Computed properties of Sr2ScBiO6 (R-3)

This crystal was derived from Ba2ScBiO6 (R-3; itself a constructed crystal) by replacing Ba by Sr.

The geometry is from PBEsol (our DFT code, 420 eV cutoff) under symmetry constraints. Values from the hybrid HSE06 (our DFT code), the machine-learned potential MACE-MPA-0+D3(BJ) and r2SCAN (our DFT code) follow a separate relaxation.

Computing times, on virtual CPUs of a shared AMD EPYC server
Method | k-points | One run
PBEsol (our DFT code) | 5×5×5 | 12 s on 1 CPU
r2SCAN (our DFT code) | 5×5×5 | 13 s on 1 CPU
HSE06 (our DFT code) | 3×3×3 | 33 s on 1 CPU
DD-RSH-CAM (VASP) | 3×3×3 | not given
MACE-MPA-0+D3(BJ) | n/a | under 1 s on 1 CPU
One run is the wall time to compute the 10-atom cell from scratch, at fixed geometry with those k-points, plus any analysis of its bands, orbitals and charges, which differs between methods. One run of DD-RSH-CAM (VASP) leaves out the run for its permittivity. Semilocal runs correct the energies, forces and stresses of HSE06 (our DFT code) for a coarse k-mesh, and a single run's time leaves them out.

Spin-orbit coupling is left out of the properties listed below, though the crystal holds Bi. The HSE06 k-mesh is coarse, which can put its gap about 0.05 eV off.

The crystal is trigonal (R-3). Its primitive cell in extended XYZ format, in Å:
10
Lattice="2.9086 1.6793 4.6753 -2.9086 1.6793 4.6753 0 -3.3585 4.6753" pbc="T T T"
O -1.248 -1.198 8.17
O 1.248 1.198 5.856
O 1.661 -0.482 8.17
O -1.661 0.482 5.856
O -0.413 1.679 8.17
O 0.413 -1.679 5.856
Sc 0 0 7.013
Sr 0 0 3.501
Sr 0 0 10.525
Bi 0 0 0

Sr has 3 O at 2.50 Å; Sc has 6 O at 2.08 Å; Bi has 6 O at 2.09 Å.

Property | PBEsol | HSE06 | MACE-MPA-0+D3(BJ) | r2SCAN
Band gap (eV) | 2.21 | 3.95 | n/a | 2.71
Formation energy (eV/atom) | −2.516 | −2.481 | −2.694 | −2.674
Volume per atom (Å³) | 13.70 | 13.72 | 14.05 | 13.84
Mean static permittivity | 52.3 | n/a | n/a | 33.5
Harmonic-mean electron mass (m_e) | 0.641 | 0.608 | n/a | 0.626
Mean electronic permittivity | 4.91 | n/a | n/a | 4.39

In PBEsol the valence edge is mainly O p; the conduction edge is mainly O p, Bi s and Sc d. The hybrid DD-RSH-CAM in the program VASP disagrees on the band gap, giving 5.01 eV.

At 0 K, PBEsol finds it unstable, with imaginary vibration at the zone centre (down to 41i cm⁻¹).